Relaxed surfaces of Co2InGe (Fm-3m)

Miller indices refer to the conventional cell with roughly a = 6.0 Å. A slab's termination, or an adsorbate's site, needn't be the most stable one. Unless it was free, the lattice is the bulk crystal's, which may come from another functional.

A (110) slab (10 Co, 5 Ge and 5 In atoms, net moment 10.9 μB), relaxed in r2SCAN:
20
Lattice="4.2468 0 0 0 6.0058 0 0 0 22.8335" pbc="T T F"
In 0 0 6.743
Co 2.123 1.579 7.152
Co 2.123 4.426 7.152
Ge 0 3.003 7.26
Ge 2.123 0 9.165
Co 0 1.413 9.225
Co 0 4.593 9.225
In 2.123 3.003 9.326
In 0 0 11.417
Co 2.123 1.492 11.417
Ge 0 3.003 11.417
Co 2.123 4.514 11.417
In 2.123 3.003 13.507
Co 0 1.413 13.608
Co 0 4.593 13.608
Ge 2.123 0 13.669
Ge 0 3.003 15.574
Co 2.123 1.579 15.681
Co 2.123 4.426 15.681
In 0 0 16.09

A (331) slab (32 Co, 16 Ge and 16 In atoms, net moment 37.2 μB), relaxed in r2SCAN with the first 22 atoms held:
64
Lattice="8.4935 0 0 2.1234 9.2556 0 0 0 25.3626" pbc="T T F"
Co 2.123 5.359 10.959
Co 6.37 5.359 10.959
Ge 4.247 3.897 11.303
Ge 8.494 3.897 11.303
Co 2.123 2.436 11.648
Co 6.37 2.436 11.648
In 4.247 0.974 11.992
In 8.494 0.974 11.992
Co 4.247 8.768 12.337
Co 8.494 8.768 12.337
Ge 2.123 7.307 12.681
Ge 6.37 7.307 12.681
Co 4.247 5.846 13.026
Co 8.494 5.846 13.026
In 2.123 4.384 13.37
In 6.37 4.384 13.37
Co 4.247 2.923 13.715
Co 8.494 2.923 13.715
Ge 2.123 1.461 14.059
Ge 6.37 1.461 14.059
Co 0 0 14.404
Co 4.247 0 14.404
In 6.353 8.331 6.412
Ge 4.238 2.854 7.274
In 8.47 0.243 7.528
Co 2.761 0.863 7.801
Co 5.685 0.853 7.787
Co 4.223 7.805 8.13
Co 8.47 7.801 8.165
Ge 6.376 6.249 8.543
Ge 2.107 6.364 8.601
In 6.522 3.374 8.733
In 2.009 3.433 8.823
Co 4.279 4.9 8.906
Co 8.48 5.038 9.101
Co 6.344 8.781 9.195
Co 8.506 2.001 9.641
Co 4.262 2.073 9.634
Ge 6.45 0.59 10.05
Ge 2.045 0.583 10.067
Co 2.134 8.323 10.2
In 4.317 6.892 10.583
In 8.408 6.963 10.637
In 8.579 7.651 14.725
In 4.176 7.722 14.78
Co 6.359 6.291 15.163
Ge 4.325 4.775 15.296
Ge 8.414 4.768 15.313
Co 2.108 3.286 15.728
Co 6.358 3.357 15.721
Co 2.15 5.833 16.167
Co 6.384 0.321 16.262
Co 2.091 0.459 16.457
In 4.361 1.925 16.54
In 8.341 1.985 16.63
Ge 6.387 8.25 16.762
Ge 2.117 8.365 16.819
Co 4.27 6.809 17.233
Co 8.517 6.813 17.198
Co 3.609 4.495 17.561
Co 9.179 4.506 17.575
In 6.394 5.116 17.835
Ge 2.133 2.505 18.088
In 2.141 6.283 18.951

A (210) slab (32 Co, 16 Ge and 16 In atoms, net moment 41.8 μB), relaxed in r2SCAN with the first 20 atoms held:
64
Lattice="7.3556 0 0 -2.4519 10.9651 0 0 0 25.0835" pbc="T T F"
Ge 2.452 2.193 11.199
In 3.678 4.934 11.199
Ge 4.904 7.676 11.199
In -1.226 10.417 11.199
Co 0 1.645 11.87
Co 1.226 4.386 11.87
Co 2.452 7.127 11.87
Co 3.678 9.869 11.87
In 4.904 1.097 12.542
Ge 6.13 3.838 12.542
In 0 6.579 12.542
Ge 1.226 9.32 12.542
Co 2.452 0.548 13.213
Co 3.678 3.29 13.213
Co 4.904 6.031 13.213
Co -1.226 8.772 13.213
Ge 0 0 13.885
In 1.226 2.741 13.885
Ge 2.452 5.483 13.885
In 3.678 8.224 13.885
In 3.574 2.388 6.486
In 5.389 7.028 6.874
Ge 0.989 2.899 7.319
In 7.267 0.135 7.541
Co 5.912 2.569 7.712
Co 0 5.031 8.018
Co 0.343 7.585 8.249
Co 4.615 0.567 8.262
Ge 4.787 4.613 8.379
Ge 0.159 10.035 8.455
Co 2.363 1.445 8.825
Co -1.775 8.62 9.013
In 2.814 8.92 9.003
Co 2.361 3.955 9.119
Co 3.716 6.562 9.252
Co -1.135 6.376 9.617
Co 4.323 2.483 9.651
Ge 1.415 6.112 9.828
In -0.23 3.358 9.961
Ge 6.068 0.635 10.131
Co 0.267 8.336 10.537
Co 1.312 10.827 10.521
Co 6.13 2.178 14.537
Co -0.174 4.884 14.574
Ge -1.151 7.104 15.12
In 0.304 9.906 15.138
Co 1.437 6.848 15.513
In 4.7 4.18 15.577
Co 3.371 10.677 15.626
Co 3.884 6.592 15.812
Co 0.795 1.013 15.952
Co 2.055 4.084 15.996
Co 5.155 9.12 15.972
Co 5.327 1.71 16.62
Ge 2.956 1.87 16.567
Ge -0.133 3.221 16.587
Ge 2.685 8.61 16.662
Co 0.018 5.61 16.895
Co 0.288 8.116 17.126
Co 1.505 10.712 17.29
Ge -0.849 10.154 17.821
In 2.436 5.855 18.016
In 5.34 7.025 18.028
In 6.486 0.067 18.318

A (111) slab (12 Co, 6 Ge and 6 In atoms, net moment 14.2 μB), relaxed in r2SCAN with the first 8 atoms held:
24
Lattice="4.2468 0 0 0 7.3556 0 0 0 23.8755" pbc="T T F"
In 0 2.452 10.637
In 2.123 6.13 10.637
Co 2.123 1.226 11.504
Co 0 4.904 11.504
Ge 0 0 12.371
Ge 2.123 3.678 12.371
Co 0 2.452 13.238
Co 2.123 6.13 13.238
In 2.124 3.677 6.873
In 0 7.355 6.873
Co 0 2.451 8.049
Co 2.123 6.129 8.049
Ge 2.123 1.227 8.924
Ge 0 4.905 8.924
Co 0 0.001 9.678
Co 2.123 3.679 9.678
In 2.123 1.226 14.217
In 0 4.904 14.217
Co 0 2.45 15.916
Co 2.123 6.128 15.916
Ge 0 -0.001 16.634
Ge 2.123 3.677 16.634
Co 2.124 1.225 16.696
Co 0 4.903 16.696
